Relaxed surfaces of BaO3 (Aea2)

Miller indices refer to the conventional cell with roughly a = 5.8 Å, b = 7.2 Å, c = 6.2 Å. A slab's termination, or an adsorbate's site, needn't be the most stable one. Unless it was free, the lattice is the bulk crystal's, which may come from another functional.

A (113) slab (12 Ba and 36 O atoms), relaxed in r2SCAN with the first 19 atoms held:
48
Lattice="7.5789 0 0 -1.0918 9.2401 0 0 0 27.6026" pbc="T T F"
O 3.145 4.161 11.729
O 2.599 8.781 11.729
O 1.328 8.165 12.045
O 2.718 2.953 12.401
O 2.863 5.285 12.595
Ba 5.339 2.56 12.846
Ba 4.793 7.18 12.846
O 4.253 0.072 12.951
O 0.101 0.976 13.643
O -0.445 5.597 13.643
O 5.864 4.981 13.96
O 6.161 9.009 14.316
O -0.18 2.101 14.509
Ba 1.749 3.996 14.76
Ba 1.203 8.616 14.76
O 0.118 6.128 14.866
O 4.091 2.412 15.557
O 3.545 7.032 15.557
O 2.82 1.797 15.874
O 2.712 2.215 8.105
O 2.673 0.9 8.532
O 2.151 3.06 9.047
Ba 3.755 8.685 9.136
Ba 4.427 4.511 9.198
O 2.962 6.437 9.312
O 6.601 2.668 9.795
O 6.248 7.511 9.832
O 5.325 2.099 10.139
O 5.997 6.25 10.486
Ba 1.029 5.75 10.727
O 5.835 8.575 10.719
Ba 1.294 1.201 10.899
O 7.157 3.301 10.972
O 3.088 5.821 16.154
O 3.327 8.111 16.502
Ba 6.43 0.728 16.703
Ba 5.638 5.466 16.743
O 4.71 2.847 16.78
O 0.284 8.763 17.447
O -0.184 3.52 17.523
O 0.968 4.364 17.483
O -0.759 7.76 17.637
O 0.025 2.437 18.387
Ba 1.833 6.707 18.397
Ba 2.682 2.528 18.574
O 0.866 9.145 18.701
O 3.87 5.005 18.865
O 2.96 4.826 19.889

A (100) slab (6 Ba and 18 O atoms), relaxed in r2SCAN:
24
Lattice="4.8028 0 0 -0.6315 4.7611 0 0 0 31.548" pbc="T T F"
O 1.777 3.614 8.071
O 2.008 2.261 8.494
Ba -0.603 4.721 8.504
O 3.378 2.174 8.984
O 0.524 4.562 10.838
Ba 2.076 2.376 11.344
O 3.99 4.649 11.393
O 4.448 1.207 11.95
O 1.735 3.551 13.743
O 1.956 2.231 14.294
Ba 4.154 4.745 14.312
O 3.289 2.189 14.855
O 0.572 4.57 16.693
Ba 2.069 2.364 17.236
O 4.041 4.611 17.254
O 4.452 1.17 17.805
O 1.73 3.587 19.598
O 1.904 2.268 20.155
Ba 4.161 4.756 20.204
O 3.242 2.181 20.71
O 0.661 4.554 22.564
Ba 2.114 2.341 23.044
O 4.093 4.641 23.053
O 4.494 1.234 23.477

A (010) slab (8 Ba and 24 O atoms), relaxed in r2SCAN:
32
Lattice="5.8629 0 0 0 6.3299 0 0 0 28.7125" pbc="T T F"
O 5.364 2.451 8.01
O 3.43 5.616 8.01
Ba 2.944 3.13 8.966
Ba 5.85 6.295 8.966
O 2.907 0.11 9.066
O 0.025 3.275 9.066
O 0.624 2.399 10.071
O 2.308 5.564 10.071
O 3.503 2.563 11.497
O 5.292 5.728 11.497
O 5.851 0.251 12.526
O 2.943 3.416 12.526
Ba 2.925 0.07 12.554
Ba 0.007 3.235 12.554
O 2.412 2.573 13.573
O 0.52 5.738 13.573
O 5.343 2.573 15.14
O 3.451 5.738 15.14
Ba 5.856 0.07 16.158
O 2.92 0.251 16.186
Ba 2.938 3.235 16.158
O 0.012 3.416 16.186
O 0.571 2.563 17.215
O 2.36 5.728 17.215
O 3.555 2.399 18.642
O 5.239 5.564 18.642
O 5.838 0.11 19.647
O 2.956 3.275 19.647
Ba 0.013 3.13 19.747
Ba 2.919 6.295 19.747
O 2.433 2.451 20.702
O 0.499 5.616 20.702

A (131) slab (12 Ba and 36 O atoms), relaxed in r2SCAN with the first 19 atoms held:
48
Lattice="7.5789 0 0 1.8921 8.4179 0 0 0 28.8363" pbc="T T F"
O 4.553 4.982 12.103
O 2.337 1.316 12.531
O 3.283 5.525 12.531
O 2.721 4.634 13.522
Ba 4.678 2.699 13.64
Ba 5.624 6.908 13.64
O 7.299 3.267 13.813
O 2.618 0.995 13.913
O 9.089 8.046 14.204
O 5.926 0.171 14.632
O 6.872 4.38 14.632
O 7.256 7.698 15.624
Ba 0.689 1.554 15.742
Ba 1.635 5.763 15.742
O 4.256 6.331 15.914
O 7.154 4.059 16.015
O 4.153 2.692 16.305
O 2.883 3.235 16.734
O 3.829 7.444 16.734
O 4.736 7.222 8.147
O 3.493 7.595 8.574
Ba 4.012 0.859 9.542
Ba 4.866 4.756 9.486
O 2.986 6.698 9.481
O 7.455 5.554 9.703
O 3.175 3.039 9.79
O 7.286 1.889 10.016
O 7.134 6.586 10.565
O 6.141 2.388 10.691
Ba 1.265 3.753 11.3
O 5.631 1.359 11.569
Ba 1.999 8.067 11.561
O 2.707 0.171 11.727
O 7.6 6.281 11.878
Ba 4.352 0.378 17.746
O 2.346 2.345 17.748
O 6.943 0.789 17.972
Ba 5.125 4.615 17.972
O 4.152 7.161 18.117
O 8.518 5.643 18.26
O 7.303 6.257 18.783
O 6.51 1.8 18.937
Ba 1.074 3.413 19.863
O 3.327 4.783 19.924
O 6.834 5.437 19.858
Ba 2.14 7.243 19.861
O 6.921 1.387 20.249
O 2.611 5.026 21.118

A (131) slab (12 Ba and 36 O atoms), relaxed in r2SCAN with the first 19 atoms held:
48
Lattice="7.5789 0 0 1.8921 8.4179 0 0 0 28.8363" pbc="T T F"
O 4.553 4.982 12.103
O 2.337 1.316 12.531
O 3.283 5.525 12.531
O 2.721 4.634 13.522
Ba 4.678 2.699 13.64
Ba 5.624 6.908 13.64
O 7.299 3.267 13.813
O 2.618 0.995 13.913
O 9.089 8.046 14.204
O 5.926 0.171 14.632
O 6.872 4.38 14.632
O 7.256 7.698 15.624
Ba 0.689 1.554 15.742
Ba 1.635 5.763 15.742
O 4.256 6.331 15.914
O 7.154 4.059 16.015
O 4.153 2.692 16.305
O 2.883 3.235 16.734
O 3.829 7.444 16.734
O 4.833 7.23 8.076
O 3.605 7.645 8.505
Ba 4.015 0.868 9.538
Ba 4.888 4.776 9.486
O 3.093 6.793 9.453
O 7.477 5.548 9.715
O 3.189 3.053 9.789
O 7.286 1.874 10.011
O 7.14 6.576 10.584
O 6.147 2.376 10.687
Ba 1.268 3.743 11.299
O 5.639 1.356 11.575
Ba 1.991 8.039 11.551
O 2.702 0.174 11.725
O 7.601 6.263 11.901
Ba 4.351 0.378 17.743
O 2.346 2.345 17.748
O 6.943 0.787 17.973
Ba 5.122 4.616 17.974
O 4.151 7.161 18.118
O 8.516 5.642 18.26
O 7.302 6.257 18.783
O 6.511 1.798 18.938
Ba 1.074 3.415 19.863
O 3.33 4.779 19.924
O 6.833 5.44 19.859
Ba 2.14 7.24 19.861
O 6.925 1.386 20.25
O 2.616 5.023 21.119

A (113) slab (12 Ba and 36 O atoms), relaxed in r2SCAN with the first 18 atoms held:
48
Lattice="7.5789 0 0 -1.0918 9.2401 0 0 0 27.0924" pbc="T T F"
O 2.718 2.953 11.535
O 2.863 5.285 11.729
Ba 5.339 2.56 11.98
Ba 4.793 7.18 11.98
O 4.253 0.072 12.085
O 0.101 0.976 12.777
O -0.445 5.597 12.777
O 5.864 4.981 13.093
O 6.161 9.009 13.449
O -0.18 2.101 13.643
Ba 1.749 3.996 13.894
Ba 1.203 8.616 13.894
O 0.118 6.128 13.999
O 4.091 2.412 14.691
O 3.545 7.032 14.691
O 2.82 1.797 15.008
O 3.118 5.825 15.364
O 3.263 8.157 15.557
O 3.099 1.72 8.315
Ba 4.048 4.155 8.3
Ba 3.497 8.862 8.306
O 2.709 6.39 8.36
O 6.032 7.237 8.84
O 6.921 3.027 9.023
O 5.78 2.2 9.193
O 5.776 6.06 9.589
O 5.81 8.395 9.659
Ba 1.324 1.257 9.921
Ba 0.893 5.933 9.946
O -0.186 3.438 10.305
O 3.127 4.161 10.87
O 2.578 8.792 10.883
O 1.25 8.299 11.161
Ba 5.69 5.284 15.799
O 4.713 2.806 15.92
Ba 6.382 0.668 15.996
O -0.138 8.133 16.347
O 0.446 3.526 16.452
O 6.313 7.559 16.993
O 1.37 0.069 17.069
O 0.734 4.796 17.065
Ba 2.666 2.251 17.685
Ba 2.086 7.316 17.823
O 4.598 0.37 18.034
O 3.233 4.853 17.957
O 0.602 4.794 18.375
O 2.496 4.708 19.045
O 3.738 0.295 19.104

A (124) slab (16 Ba and 48 O atoms), relaxed in r2SCAN with the first 24 atoms held:
64
Lattice="7.5789 0 0 1.9517 12.5709 0 0 0 26.9522" pbc="T T F"
O 2.718 1.53 11.575
O 6.205 11.17 11.68
O 2.599 7.392 11.798
Ba 5.339 1.073 11.954
O 1.328 6.735 12.017
O 2.863 3.805 12.121
O 2.053 11.958 12.501
Ba 4.793 5.64 12.658
O 9.205 10.662 12.982
O 3.161 7.731 13.087
O 7.134 3.953 13.205
O 5.864 3.297 13.424
Ba 4.247 10.206 13.362
O 7.399 0.366 13.528
O 6.588 8.519 13.908
Ba 1.749 2.201 14.065
O 6.161 7.223 14.389
O 7.696 4.293 14.494
O 4.091 0.515 14.612
Ba 1.203 6.767 14.769
O 4.772 12.429 14.831
O 6.307 9.498 14.936
O 3.545 5.081 15.315
Ba 8.236 11.333 15.472
Ba 4.252 3.654 8.392
O 2.167 2.532 8.545
O 1.672 10.336 8.451
O 1.425 9.01 8.731
O 2.994 5.658 9.012
O 6.576 1.887 9.062
O 5.357 1.264 9.209
Ba 3.813 7.82 9.187
Ba 1.542 0.437 9.499
O 8.983 11.134 9.506
O 6.254 6.481 9.75
O 6.012 5.139 10.139
Ba 1.096 4.487 10.152
O 7.173 2.123 10.33
O 5.636 10.935 10.388
O 4.34 10.397 10.522
O 5.846 7.373 10.813
O 3.269 2.81 11.188
Ba 7.872 9.116 11.227
O 3.01 3.817 15.74
O 4.661 0.89 15.888
O 1.741 9 16.201
O 3.041 9.622 16.163
Ba 5.594 3.467 16.278
O 3.36 6.034 16.392
O 0.653 1.431 16.814
Ba 5.35 8.006 16.98
O 0.387 0.122 17.212
O 6.817 5.707 17.422
O 7.897 6.662 17.537
O 3.471 9.841 17.527
O 6.786 10.282 17.489
O 7.612 2.364 17.64
Ba 4.937 12.167 17.647
Ba 1.774 4.371 18.079
O 3.063 2.135 18.572
O 4.045 3.063 18.587
Ba 8.673 9.264 18.778
O 6.223 10.006 18.833
O 8.384 6.72 18.915

A (124) slab (16 Ba and 48 O atoms), relaxed in r2SCAN with the first 24 atoms held:
64
Lattice="7.5789 0 0 1.9517 12.5709 0 0 0 26.9522" pbc="T T F"
O 2.718 1.53 11.575
O 6.205 11.17 11.68
O 2.599 7.392 11.798
Ba 5.339 1.073 11.954
O 1.328 6.735 12.017
O 2.863 3.805 12.121
O 2.053 11.958 12.501
Ba 4.793 5.64 12.658
O 9.205 10.662 12.982
O 3.161 7.731 13.087
O 7.134 3.953 13.205
O 5.864 3.297 13.424
Ba 4.247 10.206 13.362
O 7.399 0.366 13.528
O 6.588 8.519 13.908
Ba 1.749 2.201 14.065
O 6.161 7.223 14.389
O 7.696 4.293 14.494
O 4.091 0.515 14.612
Ba 1.203 6.767 14.769
O 4.772 12.429 14.831
O 6.307 9.498 14.936
O 3.545 5.081 15.315
Ba 8.236 11.333 15.472
Ba 4.24 3.685 8.362
O 2.159 2.565 8.549
O 1.699 10.319 8.472
O 1.41 8.993 8.715
O 2.977 5.679 9.002
O 6.571 1.897 9.063
O 5.324 1.326 9.218
Ba 3.806 7.834 9.191
Ba 1.559 0.441 9.488
O 9.026 11.096 9.55
O 6.245 6.47 9.746
Ba 1.087 4.49 10.149
O 5.994 5.131 10.138
O 7.183 2.105 10.326
O 5.641 10.933 10.386
O 4.339 10.411 10.518
O 5.844 7.366 10.807
O 3.267 2.811 11.188
Ba 7.872 9.114 11.227
O 3.029 3.811 15.744
O 4.65 0.892 15.882
O 1.748 9.001 16.198
O 3.051 9.622 16.166
Ba 5.619 3.458 16.295
O 3.352 6.033 16.39
O 0.57 1.318 16.687
Ba 5.349 8.001 16.98
O 0.352 0.056 17.26
O 6.825 5.705 17.431
O 7.722 2.355 17.526
O 7.91 6.656 17.529
O 3.481 9.834 17.53
O 6.765 10.295 17.484
Ba 4.917 12.198 17.654
Ba 1.804 4.361 18.084
O 3.289 2.176 18.541
O 4.142 3.221 18.651
Ba 8.67 9.275 18.765
O 6.218 10.029 18.832
O 8.408 6.725 18.901

A (131) slab (12 Ba and 36 O atoms), relaxed in r2SCAN with the first 16 atoms held:
48
Lattice="7.5789 0 0 1.8921 8.4179 0 0 0 27.4166" pbc="T T F"
O 2.721 4.634 12.103
Ba 4.678 2.699 12.221
Ba 5.624 6.908 12.221
O 7.299 3.267 12.393
O 2.618 0.995 12.494
O 9.089 8.046 12.784
O 5.926 0.171 13.213
O 6.872 4.38 13.213
O 7.256 7.698 14.204
Ba 0.689 1.554 14.322
Ba 1.635 5.763 14.322
O 4.256 6.331 14.495
O 7.154 4.059 14.595
O 4.153 2.692 14.886
O 2.883 3.235 15.314
O 3.829 7.444 15.314
Ba 3.557 0.689 8.096
Ba 4.618 4.904 8.118
O 3.789 7.192 8.103
O 7.321 5.538 8.228
O 2.979 3.038 8.44
O 7.137 1.877 8.605
O 6.997 6.538 9.145
O 5.984 2.273 9.284
Ba 1.985 7.835 9.763
Ba 1.11 3.703 9.934
O 5.46 1.193 10.03
O 2.511 0.205 10.37
O 7.531 6.21 10.422
O 4.602 4.971 10.766
O 3.298 5.489 11.108
O 2.217 1.325 11.189
O 2.331 2.374 16.305
Ba 5.186 4.587 16.542
Ba 4.273 0.422 16.59
O 6.939 0.821 16.58
O 4.139 7.099 16.661
O 8.802 5.744 16.961
O 6.668 1.956 17.422
O 7.512 6.236 17.37
O 6.979 5.371 18.343
Ba 2.386 7.545 18.537
Ba 1.383 3.394 18.599
O 3.594 4.982 18.669
O 2.52 0.855 18.762
O 6.89 1.614 18.757
O 3.538 1.732 18.857
O 2.855 5.23 19.779

A (111) slab (6 Ba and 18 O atoms), relaxed in r2SCAN with the first 10 atoms held:
24
Lattice="4.8028 0 0 0.6315 7.5526 0 0 0 26.8877" pbc="T T F"
O 1.333 0.136 11.596
O 4.05 3.913 11.596
O 0.587 4.365 11.904
O 3.829 2.656 12.278
O 1.743 7.279 12.966
Ba 1.45 2.328 13.547
Ba 4.167 6.104 13.547
O 2.673 4.293 14.912
O 3.419 0.911 15.292
O 1.333 4.688 15.292
O 4.155 5.918 7.947
O 4.343 4.652 8.428
O 5.07 6.786 8.437
O 1.74 2.551 9.566
Ba 4.098 1.648 9.722
Ba 1.961 4.965 9.715
O 3.196 7.164 11.159
O 4.756 1.371 15.541
O 3.876 7.209 15.998
O 1.127 4.345 16.689
Ba 1.535 6.982 17.147
Ba 3.602 2.897 17.295
O 1.379 1.785 18.202
O 0.207 1.239 18.775

A (124) slab (16 Ba and 48 O atoms), relaxed in r2SCAN with the first 25 atoms held:
64
Lattice="7.5789 0 0 1.9517 12.5709 0 0 0 26.6773" pbc="T T F"
O 5.761 4.968 11.195
O 7.296 2.037 11.3
O 5.642 10.83 11.418
Ba 0.803 4.512 11.575
O 4.372 10.174 11.637
O 5.907 7.243 11.742
O 3.145 2.826 12.121
Ba 7.836 9.078 12.278
O 2.718 1.53 12.602
O 6.205 11.17 12.707
O 2.599 7.392 12.825
Ba 5.339 1.073 12.982
O 1.328 6.735 13.044
O 2.863 3.805 13.149
O 2.053 11.958 13.528
Ba 4.793 5.64 13.685
O 9.205 10.662 14.009
O 3.161 7.731 14.114
O 7.134 3.953 14.232
Ba 4.247 10.206 14.389
O 5.864 3.297 14.451
O 7.399 0.366 14.556
O 6.588 8.519 14.936
Ba 1.749 2.201 15.093
O 6.161 7.223 15.417
O 2.777 0.433 7.931
Ba 7.752 7.113 8.33
O 4.169 11.798 8.359
O 2.238 5.168 8.608
O 6.086 8.769 8.6
Ba 6.712 11.128 8.801
O 0.925 4.657 8.887
O 2.718 1.384 8.954
O 1.685 9.879 9.372
Ba 4.289 3.36 9.606
O 2.853 5.571 9.88
O 1.535 8.532 9.898
O 6.681 1.754 10.015
Ba 4.134 8.074 10.018
O 5.427 1.07 10.237
O 8.781 10.797 10.369
O 6.22 6.26 10.729
Ba 3.226 12.529 10.816
O 7.7 4.317 15.501
O 4.085 0.461 15.758
Ba 1.128 6.833 15.927
O 4.729 12.425 15.894
O 6.337 9.485 15.986
O 3.714 5.028 16.377
Ba 8.305 11.265 16.542
O 3.489 3.675 16.6
O 2.272 9.054 17.022
O 4.61 0.697 17.086
O 3.319 10.052 17.104
Ba 6.008 3.127 17.258
O 7.716 0.98 17.394
O 3.132 5.812 17.372
O 0.908 2.171 17.736
Ba 4.847 7.814 17.716
O 6.279 5.64 18.121
O 7.171 6.644 18.268
Ba 2.309 0.107 18.5
O 3.834 10.139 18.463
O 7.226 0.355 18.609

A (124) slab (16 Ba and 48 O atoms), relaxed in r2SCAN with the first 25 atoms held:
64
Lattice="7.5789 0 0 1.9517 12.5709 0 0 0 26.6773" pbc="T T F"
O 5.761 4.968 11.195
O 7.296 2.037 11.3
O 5.642 10.83 11.418
Ba 0.803 4.512 11.575
O 4.372 10.174 11.637
O 5.907 7.243 11.742
O 3.145 2.826 12.121
Ba 7.836 9.078 12.278
O 2.718 1.53 12.602
O 6.205 11.17 12.707
O 2.599 7.392 12.825
Ba 5.339 1.073 12.982
O 1.328 6.735 13.044
O 2.863 3.805 13.149
O 2.053 11.958 13.528
Ba 4.793 5.64 13.685
O 9.205 10.662 14.009
O 3.161 7.731 14.114
O 7.134 3.953 14.232
Ba 4.247 10.206 14.389
O 5.864 3.297 14.451
O 7.399 0.366 14.556
O 6.588 8.519 14.936
Ba 1.749 2.201 15.093
O 6.161 7.223 15.417
O 2.767 0.423 7.921
Ba 7.756 7.119 8.331
O 4.158 11.79 8.354
O 2.232 5.157 8.602
O 6.089 8.772 8.605
Ba 6.707 11.136 8.801
O 2.731 1.37 8.95
O 0.918 4.656 8.888
O 1.687 9.884 9.374
Ba 4.292 3.351 9.606
O 2.852 5.568 9.868
O 1.54 8.538 9.9
O 6.683 1.751 10.015
Ba 4.138 8.073 10.016
O 5.428 1.068 10.239
O 8.776 10.8 10.37
O 6.223 6.26 10.731
Ba 3.224 12.528 10.812
O 7.697 4.317 15.493
O 4.102 0.475 15.759
O 4.748 12.43 15.89
Ba 1.136 6.825 15.96
O 6.336 9.482 15.987
O 3.677 4.916 16.269
Ba 8.301 11.268 16.543
O 3.465 3.596 16.671
O 4.623 0.713 17.086
O 2.285 9.068 17.052
O 3.347 10.045 17.106
O 3.239 5.824 17.248
Ba 6.003 3.203 17.27
O 7.687 0.989 17.406
O 0.88 2.176 17.746
Ba 4.903 7.792 17.735
O 6.564 5.692 18.05
O 7.283 6.805 18.349
O 3.895 10.132 18.448
Ba 2.316 0.116 18.485
O 7.24 0.33 18.618

A (013) slab (24 Ba and 72 O atoms), relaxed in r2SCAN with the first 34 atoms held:
96
Lattice="11.29 0 0 0 11.7258 0 0 0 27.9521" pbc="T T F"
O 3.978 2.386 11.951
O 3.978 8.249 11.951
O 8.68 0 12.44
O 8.68 5.863 12.44
O 5.97 3.477 12.532
O 5.97 9.34 12.532
Ba 8.63 2.931 12.61
Ba 8.63 8.794 12.61
O 7.446 0.545 12.963
O 7.446 6.408 12.963
O 0.857 2.931 13.453
O 9.438 5.318 13.545
O 0.857 8.794 13.453
O 9.438 11.18 13.545
Ba 0.808 0 13.622
Ba 0.808 5.863 13.622
O 10.914 2.386 13.976
O 10.914 8.249 13.976
O 4.325 0 14.465
O 4.325 5.863 14.465
Ba 4.275 2.931 14.635
O 1.616 3.477 14.558
Ba 4.275 8.794 14.635
O 1.616 9.34 14.558
O 3.091 0.545 14.989
O 3.091 6.408 14.989
O 7.792 2.931 15.478
O 7.792 8.794 15.478
Ba 7.743 0 15.648
O 5.083 5.318 15.57
Ba 7.743 5.863 15.648
O 5.083 11.18 15.57
O 6.559 2.386 16.001
O 6.559 8.249 16.001
O 2.153 9.089 7.979
O 3.389 8.952 8.441
O 6.931 5.545 8.496
Ba 5.887 2.855 8.63
O 6.549 11.712 8.582
O 6.061 6.634 8.697
Ba 5.954 9.126 8.763
O 5.161 0.217 8.866
O 9.552 2.921 9.34
O 3.95 3.915 9.331
O 9.628 8.918 9.411
Ba 9.469 5.907 9.636
Ba 9.714 0.072 9.679
O 7.144 4.869 9.761
O 7.159 11.209 9.809
O 8.411 2.257 9.922
O 8.386 8.318 9.853
Ba 1.933 3.116 10.408
O 10.344 3.507 10.404
O 1.589 5.939 10.439
O 1.826 11.718 10.443
Ba 1.715 8.759 10.565
O 10.341 9.423 10.573
O 0.663 0.694 10.922
O 0.357 6.495 10.962
Ba 4.986 5.66 11.176
O 5.202 8.808 11.436
O 5.299 2.759 11.496
O 2.358 5.465 11.563
O 2.484 11.106 11.563
Ba 5.132 11.706 11.643
O 0.13 0 16.536
O 8.56 3.459 16.561
O 0.236 5.824 16.564
O 8.562 9.315 16.565
Ba 11.228 8.768 16.726
O 10.107 0.405 16.946
Ba 11.198 2.958 16.914
O 10.192 6.262 16.9
O 3.556 8.776 17.403
O 3.51 2.912 17.499
Ba 3.607 5.993 17.7
O 0.816 11.183 17.677
Ba 3.53 11.586 17.73
O 0.902 5.407 17.773
O 2.324 8.289 17.938
O 2.35 2.276 17.961
O 6.328 5.728 18.143
O 6.918 0.042 18.464
O 4.242 3.489 18.536
O 4.456 9.117 18.461
Ba 7.013 3.137 18.716
O 7.648 5.94 18.659
Ba 7.115 8.629 18.729
O 5.789 0.776 18.858
O 9.888 8.774 19.169
O 9.656 2.253 19.265
O 9.704 3.626 19.297
Ba 10.109 11.215 19.503
Ba 10.238 6.35 19.553
O 7.525 11.129 19.578
O 7.6 6.292 20.055

A (331) slab (16 Ba and 48 O atoms), relaxed in r2SCAN with the first 22 atoms held:
64
Lattice="9.3044 0 0 -2.805 9.7638 0 0 0 27.6318" pbc="T T F"
O 6.927 4.805 12.123
O 1.081 8.109 12.327
O -0.069 8.987 12.353
O 4.584 8.987 12.353
O -1.218 8.216 12.775
O 5.046 1.756 12.979
Ba -0.069 5.738 13.132
Ba 4.584 5.738 13.132
O 4.122 8.414 13.599
O 1.081 1.953 13.803
O -0.069 2.832 13.829
O 4.584 2.832 13.829
O 8.086 2.061 14.251
O 2.241 5.364 14.455
Ba 1.779 9.346 14.608
Ba 6.431 9.346 14.608
O 4.122 2.258 15.074
O 7.58 5.562 15.278
O 1.779 6.44 15.305
O 6.431 6.44 15.305
O 5.281 5.669 15.726
O -0.564 8.973 15.931
O 4.369 6.56 7.686
O 3.166 5.914 8.138
O 5.093 7.005 8.842
O 5.489 1.304 8.946
Ba 5.244 4.378 8.919
Ba 0.816 4.97 8.887
O 1.874 1.081 9.148
O 6.734 0.767 9.209
O 0.336 7.183 9.369
O 0.679 1.587 9.598
O 7.689 4.277 9.938
Ba 2.652 8.154 9.865
O 4.994 1.941 10.117
Ba -1.837 8.18 10.053
O 0.348 0.982 10.835
O 7.199 5.341 10.806
O 3.69 4.471 10.951
O 2.513 5.289 11.103
O 1.409 4.397 11.371
O 4.915 7.932 11.466
Ba 7.341 2.088 11.644
Ba 2.741 2.014 11.661
Ba 1.799 3.226 16.118
Ba 6.441 3.177 16.088
O 6.422 0.159 16.581
O 1.399 5.899 16.604
O 4.843 9.198 16.76
O 2.198 0.238 16.961
O 2.533 9.148 17.164
O -0.571 2.705 17.296
Ba -0.972 6.811 17.47
O 4.067 3.78 17.644
Ba 3.88 6.709 17.667
O -0.457 9.38 18.267
O 8.005 3.097 18.505
Ba 4.445 1.303 18.731
O 6.898 2.177 18.683
O 6.238 7.535 18.671
Ba 9.07 0.47 18.77
O 2.302 2.731 18.778
O 3.356 3.708 18.918
O 5.186 7.98 19.528

A (331) slab (16 Ba and 48 O atoms), relaxed in r2SCAN with the first 22 atoms held:
64
Lattice="9.3044 0 0 -2.805 9.7638 0 0 0 27.6318" pbc="T T F"
O 6.927 4.805 12.123
O 1.081 8.109 12.327
O -0.069 8.987 12.353
O 4.584 8.987 12.353
O -1.218 8.216 12.775
O 5.046 1.756 12.979
Ba -0.069 5.738 13.132
Ba 4.584 5.738 13.132
O 4.122 8.414 13.599
O 1.081 1.953 13.803
O -0.069 2.832 13.829
O 4.584 2.832 13.829
O 8.086 2.061 14.251
O 2.241 5.364 14.455
Ba 1.779 9.346 14.608
Ba 6.431 9.346 14.608
O 4.122 2.258 15.074
O 7.58 5.562 15.278
O 1.779 6.44 15.305
O 6.431 6.44 15.305
O 5.281 5.669 15.726
O -0.564 8.973 15.931
O 4.357 6.569 7.679
O 3.161 5.909 8.123
O 5.076 7.009 8.836
O 5.481 1.304 8.95
Ba 5.246 4.381 8.918
Ba 0.817 4.963 8.885
O 6.716 0.747 9.223
O 1.964 0.989 9.162
O 0.335 7.167 9.372
O 0.781 1.583 9.543
O 7.689 4.276 9.939
Ba 2.645 8.148 9.869
O 4.995 1.96 10.114
Ba -1.834 8.184 10.053
O 0.35 1.024 10.773
O 7.197 5.339 10.806
O 3.691 4.477 10.947
O 2.514 5.293 11.104
O 1.412 4.398 11.373
O 4.919 7.931 11.466
Ba 7.343 2.082 11.639
Ba 2.741 2.015 11.657
Ba 1.798 3.225 16.115
Ba 6.442 3.177 16.085
O 6.419 0.16 16.584
O 1.401 5.898 16.605
O 4.842 9.201 16.76
O 2.197 0.238 16.961
O 2.532 9.144 17.165
O -0.571 2.707 17.298
Ba -0.971 6.811 17.469
O 4.065 3.776 17.645
Ba 3.881 6.712 17.666
O -0.458 9.38 18.267
O 7.999 3.101 18.502
Ba 4.446 1.299 18.728
O 6.898 2.174 18.684
O 6.238 7.533 18.672
Ba 9.07 0.465 18.771
O 2.302 2.727 18.779
O 3.349 3.709 18.916
O 5.186 7.98 19.529

A (322) slab (14 Ba and 42 O atoms), relaxed in r2SCAN with the first 24 atoms held:
56
Lattice="4.8028 0 0 1.8944 18.4798 0 0 0 28.6392" pbc="T T F"
O 4.05 2.007 12.431
Ba 2.713 11.144 12.516
O 3.304 5.396 12.736
O 3.829 0.639 12.849
O 0.587 2.388 12.824
O 3.006 16.111 12.936
O 1.965 5.707 13.187
Ba 5.43 14.844 13.271
O 4.682 9.407 13.942
Ba 1.45 0.064 14.026
O 3.936 12.796 14.247
O 1.218 9.788 14.334
O 1.743 5.032 14.447
O 4.46 8.039 14.359
O 2.596 13.107 14.697
Ba 4.167 3.764 14.781
Ba 2.081 7.464 15.537
O 5.313 16.807 15.452
O 2.673 1.717 15.757
O 1.85 17.188 15.845
O 5.092 15.439 15.87
O 2.375 12.431 15.957
O 1.333 2.027 16.208
Ba 4.798 11.164 16.292
O 5.692 16.014 7.913
O 5.812 14.679 8.25
O 1.877 16.763 8.493
O 4.22 4.827 9.315
Ba 3.45 14.836 9.505
O 4.388 3.498 9.595
O 5.142 5.595 9.944
Ba 4.162 0.353 10.143
O 1.801 1.225 10.164
Ba 2.003 3.566 10.907
O 5.403 13.201 10.95
O 4.592 16.458 11.242
O 1.947 13.562 11.292
O 5.091 11.974 11.541
O 2.502 8.776 11.616
Ba 4.793 7.7 11.694
O 3.257 16.774 11.673
O 3.913 5.726 16.941
Ba 2.767 15.02 16.999
O 5.207 6.246 17.298
O 3.329 9.199 17.256
O 3.841 4.348 17.387
O 1.153 1.507 17.553
O 1.976 9.546 17.643
Ba 5.507 18.417 17.824
O 3.322 17.087 18.449
Ba 1.475 4.062 18.474
O 1.689 8.95 18.885
O 2.128 16.487 18.935
Ba 4.173 7.53 19.36
O 1.956 6.199 19.94
O 0.804 5.553 20.421

A (013) slab (12 Ba and 36 O atoms), relaxed in r2SCAN with the first 18 atoms held:
48
Lattice="5.8629 0 0 0 11.29 0 0 0 27.4627" pbc="T T F"
O 5.318 0.511 11.461
O 0.545 2.503 12.043
O 2.931 5.212 11.951
Ba 0 5.163 12.12
O 3.477 3.978 12.474
O 0 8.68 12.963
O 2.386 5.97 13.056
Ba 2.931 8.63 13.133
O 5.318 7.446 13.487
O 2.931 0.857 13.976
Ba 0 0.808 14.145
O 0.545 9.438 14.068
O 3.477 10.914 14.499
O 0 4.325 14.989
O 2.386 1.616 15.081
Ba 2.931 4.275 15.158
O 5.318 3.091 15.512
O 2.931 7.792 16.001
Ba 0.099 2.317 8.054
O 2.606 3.473 8.149
O 3.277 2.238 8.196
O 0.072 0.096 8.382
O 5.771 5.982 8.853
Ba 2.916 6.108 9.178
O 2.007 3.71 9.44
O 5.15 4.83 9.436
O 0.452 6.814 9.908
Ba 5.846 9.666 9.941
O 2.881 9.578 9.964
O 3.463 8.35 10.444
O 5.842 1.751 10.95
Ba 2.913 1.671 10.986
O 2.365 10.305 11.086
O 0.526 5.081 16.093
Ba 5.862 7.77 16.222
O 3.465 6.543 16.484
O 0.013 0.02 16.925
O 2.445 8.537 17.145
Ba 2.941 11.241 17.188
O 5.333 10.11 17.443
O 2.954 3.313 17.837
O 0.564 0.815 17.955
Ba 5.857 3.4 18.22
O 3.512 2.2 18.507
O 2.475 4.281 18.782
O 5.743 7.025 18.893
Ba 2.982 6.722 19.075
O 5.416 5.771 19.412
